Relaxed structures: Fm-3m Al(111) on F-43m AlSb(111)A

9 cells of Al(111) on 4 of AlSb(111)A, with [01-1] along [10-1]; the film is strained by +3.3% and +3.3% in the plane and −2.5% along its normal. The learned potential PET-MAD placed the film on the substrate, for up to three pairs of terminations. DFT then relaxed up to 6 Å on each side of the interface, with the rest of the substrate held and the rest of the film rigid, and the same atoms of each slab alone.

The interface (Al82Sb28), relaxed in r2SCAN+rVV10:
110
Lattice="8.7189 0 0 -4.3594 7.5508 0 0 0 50.4" pbc="T T F"
Al 0.002 5.039 6.925
Sb 4.36 2.517 7.661
Sb 0.002 2.628 8.036
Sb -2.088 6.24 8.038
Sb 2.092 6.245 8.035
Al 0.003 0.008 8.593
Al 4.361 0.185 8.916
Al 2.34 3.688 8.911
Al 6.38 3.685 8.911
Sb 0.001 0 11.368
Sb 4.36 0.008 11.565
Sb 2.188 3.77 11.561
Sb 6.532 3.77 11.561
Al 2.18 1.258 12.388
Al 6.539 1.258 12.388
Al 0 5.034 12.388
Al 4.359 5.034 12.388
Sb 2.18 1.258 15.057
Sb 6.539 1.258 15.057
Sb 0 5.034 15.057
Sb 4.359 5.034 15.057
Al 0 2.517 15.947
Al 4.359 2.517 15.947
Al -2.18 6.292 15.947
Al 2.18 6.292 15.947
Sb 0 2.517 18.617
Sb 4.359 2.517 18.617
Sb -2.18 6.292 18.617
Sb 2.18 6.292 18.617
Al 0 0 19.506
Al 4.359 0 19.506
Al -2.18 3.775 19.506
Al 2.18 3.775 19.506
Sb 0 0 22.176
Sb 4.359 0 22.176
Sb -2.18 3.775 22.176
Sb 2.18 3.775 22.176
Al 2.18 1.258 23.066
Al 6.539 1.258 23.066
Al 0 5.034 23.066
Al 4.359 5.034 23.066
Sb 6.538 1.246 25.72
Sb 2.155 1.252 25.721
Sb 4.338 5.06 25.713
Sb -0.019 5.003 25.782
Al 4.346 2.53 26.499
Al -2.205 6.296 26.629
Al 2.161 6.294 26.638
Al -0.015 2.473 26.693
Sb 4.323 2.63 29.158
Sb -2.466 6.584 29.288
Sb 2.332 6.55 29.308
Sb -0.04 2.383 29.4
Al -2.18 3.99 29.897
Al 2.079 3.963 29.877
Al 4.293 0.038 29.989
Al 0.02 1.182 32.133
Al -2.909 6.174 32.163
Al 2.961 6.185 32.161
Al 2.943 1.124 32.322
Al 5.852 1.147 32.33
Al 4.411 3.712 32.271
Al -1.434 3.685 32.427
Al 1.49 3.705 32.424
Al 0.019 6.16 32.37
Al -1.45 7.018 34.541
Al 4.386 7.039 34.513
Al 1.448 1.991 34.57
Al 4.395 2.02 34.555
Al 7.311 1.998 34.573
Al 0.009 4.536 34.618
Al 2.948 4.548 34.556
Al 5.833 4.543 34.556
Al 1.492 7.034 34.556
Al 1.472 0.33 36.815
Al 4.378 0.33 36.815
Al 7.284 0.33 36.815
Al 0.018 2.846 36.815
Al 2.925 2.846 36.815
Al 5.831 2.846 36.815
Al -1.435 5.364 36.815
Al 1.472 5.364 36.815
Al 4.378 5.364 36.815
Al 0.018 1.169 39.055
Al 2.925 1.169 39.055
Al 5.831 1.169 39.055
Al -1.435 3.686 39.055
Al 1.471 3.686 39.055
Al 4.378 3.686 39.055
Al -2.888 6.202 39.055
Al 0.018 6.202 39.055
Al 2.925 6.202 39.055
Al 1.474 2.008 41.289
Al 4.381 2.008 41.289
Al 7.287 2.008 41.289
Al 0.021 4.525 41.289
Al 2.928 4.525 41.289
Al 5.834 4.525 41.289
Al -1.432 7.042 41.289
Al 1.474 7.042 41.289
Al 4.381 7.042 41.289
Al 1.475 0.324 43.561
Al 4.381 0.324 43.561
Al 7.288 0.324 43.561
Al 0.022 2.841 43.561
Al 2.928 2.841 43.561
Al 5.835 2.841 43.561
Al -1.431 5.358 43.561
Al 1.475 5.358 43.561
Al 4.381 5.358 43.561

The strained slab of Fm-3m Al(111) alone (Al54), relaxed in r2SCAN+rVV10:
54
Lattice="8.7189 0 0 -4.3594 7.5508 0 0 0 25.6" pbc="T T F"
Al 0.01 1.171 7.174
Al 2.917 1.171 7.174
Al 5.823 1.171 7.174
Al -1.443 3.688 7.174
Al 1.463 3.688 7.174
Al 4.37 3.688 7.174
Al -2.896 6.205 7.174
Al 0.01 6.205 7.174
Al 2.917 6.205 7.174
Al 1.468 2.015 9.445
Al 4.374 2.015 9.445
Al 7.281 2.015 9.445
Al 0.015 4.532 9.445
Al 2.921 4.532 9.445
Al 5.827 4.532 9.445
Al -1.438 7.049 9.445
Al 1.468 7.049 9.445
Al 4.374 7.049 9.445
Al 1.467 0.339 11.68
Al 4.373 0.339 11.68
Al 7.279 0.339 11.68
Al 0.013 2.856 11.68
Al 2.92 2.856 11.68
Al 5.826 2.856 11.68
Al -1.44 5.373 11.68
Al 1.467 5.373 11.68
Al 4.373 5.373 11.68
Al 0.013 1.178 13.92
Al 2.92 1.178 13.92
Al 5.826 1.178 13.92
Al -1.44 3.695 13.92
Al 1.467 3.695 13.92
Al 4.373 3.695 13.92
Al -2.893 6.212 13.92
Al 0.013 6.212 13.92
Al 2.92 6.212 13.92
Al 1.469 2.017 16.154
Al 4.376 2.017 16.154
Al 7.282 2.017 16.154
Al 0.016 4.534 16.154
Al 2.923 4.534 16.154
Al 5.829 4.534 16.154
Al -1.437 7.051 16.154
Al 1.469 7.051 16.154
Al 4.376 7.051 16.154
Al 1.47 0.333 18.426
Al 4.377 0.333 18.426
Al 7.283 0.333 18.426
Al 0.017 2.85 18.426
Al 2.923 2.85 18.426
Al 5.83 2.85 18.426
Al -1.436 5.367 18.426
Al 1.47 5.367 18.426
Al 4.377 5.367 18.426

The interface (Al82Sb28), relaxed in r2SCAN+rVV10:
110
Lattice="8.7189 0 0 -4.3594 7.5508 0 0 0 51.2" pbc="T T F"
Sb 4.359 2.458 6.845
Sb -2.126 6.327 6.85
Sb 2.126 6.329 6.852
Al 4.357 0.007 8.013
Al 2.756 4.11 8.084
Al 5.966 4.109 8.086
Al 4.362 6.901 8.086
Sb 0.003 0.021 10.675
Sb 4.361 0.006 10.692
Sb -2.167 3.775 10.676
Sb 2.175 3.778 10.676
Al 2.193 1.262 11.563
Al 6.529 1.259 11.562
Al 4.364 5.043 11.572
Al 0.002 5.053 11.562
Sb 2.18 1.258 14.241
Sb 6.539 1.258 14.241
Sb 0 5.034 14.241
Sb 4.359 5.034 14.241
Al 0 2.517 15.131
Al 4.359 2.517 15.131
Al -2.18 6.292 15.131
Al 2.18 6.292 15.131
Sb 0 2.517 17.801
Sb 4.359 2.517 17.801
Sb -2.18 6.292 17.801
Sb 2.18 6.292 17.801
Al 0 0 18.691
Al 4.359 0 18.691
Al -2.18 3.775 18.691
Al 2.18 3.775 18.691
Sb 0 0 21.36
Sb 4.359 0 21.36
Sb -2.18 3.775 21.36
Sb 2.18 3.775 21.36
Al 2.18 1.258 22.25
Al 6.539 1.258 22.25
Al 0 5.034 22.25
Al 4.359 5.034 22.25
Sb 2.18 1.258 24.92
Sb 6.539 1.258 24.92
Sb 0 5.034 24.92
Sb 4.359 5.034 24.92
Al -0.001 2.518 25.791
Al 4.357 2.518 25.787
Al -2.182 6.292 25.845
Al 2.178 6.292 25.791
Sb -0.037 2.51 28.448
Sb 4.362 2.508 28.442
Sb 2.158 6.315 28.448
Sb -2.201 6.295 28.539
Al 2.163 3.776 29.226
Al 4.351 0.012 29.412
Al 8.68 0.012 29.417
Al 6.519 3.762 29.416
Sb 2.172 3.773 31.935
Al 4.627 0.194 31.998
Al 8.386 0.179 32.001
Al 6.505 3.423 32.002
Al 0.055 2.564 33.097
Al 4.259 2.565 33.142
Al 2.147 6.211 33.098
Al 2.14 0.379 33.168
Al -0.812 5.492 33.179
Al 5.09 5.484 33.167
Al 6.505 1.262 35.31
Al 3.611 1.226 35.406
Al 0.668 1.258 35.403
Al -0.755 3.789 35.399
Al 2.16 3.77 35.395
Al 5.091 3.789 35.406
Al -2.234 6.309 35.417
Al 0.687 6.285 35.402
Al 3.591 6.321 35.401
Al -0.761 2.101 37.664
Al 2.145 2.101 37.664
Al 5.051 2.101 37.664
Al -2.214 4.618 37.664
Al 0.692 4.618 37.664
Al 3.598 4.618 37.664
Al -3.668 7.135 37.664
Al -0.761 7.135 37.664
Al 2.145 7.135 37.664
Al 2.145 0.423 39.904
Al 5.051 0.423 39.904
Al 7.958 0.423 39.904
Al 0.692 2.94 39.904
Al 3.598 2.94 39.904
Al 6.504 2.94 39.904
Al -0.761 5.457 39.904
Al 2.145 5.457 39.904
Al 5.051 5.457 39.904
Al 0.695 1.262 42.138
Al 3.601 1.262 42.138
Al 6.507 1.262 42.138
Al -0.758 3.779 42.138
Al 2.148 3.779 42.138
Al 5.054 3.779 42.138
Al -2.211 6.296 42.138
Al 0.695 6.296 42.138
Al 3.601 6.296 42.138
Al -0.758 2.096 44.41
Al 2.149 2.096 44.41
Al 5.055 2.096 44.41
Al -2.211 4.613 44.41
Al 0.696 4.613 44.41
Al 3.602 4.613 44.41
Al -3.664 7.13 44.41
Al -0.758 7.13 44.41
Al 2.149 7.13 44.41
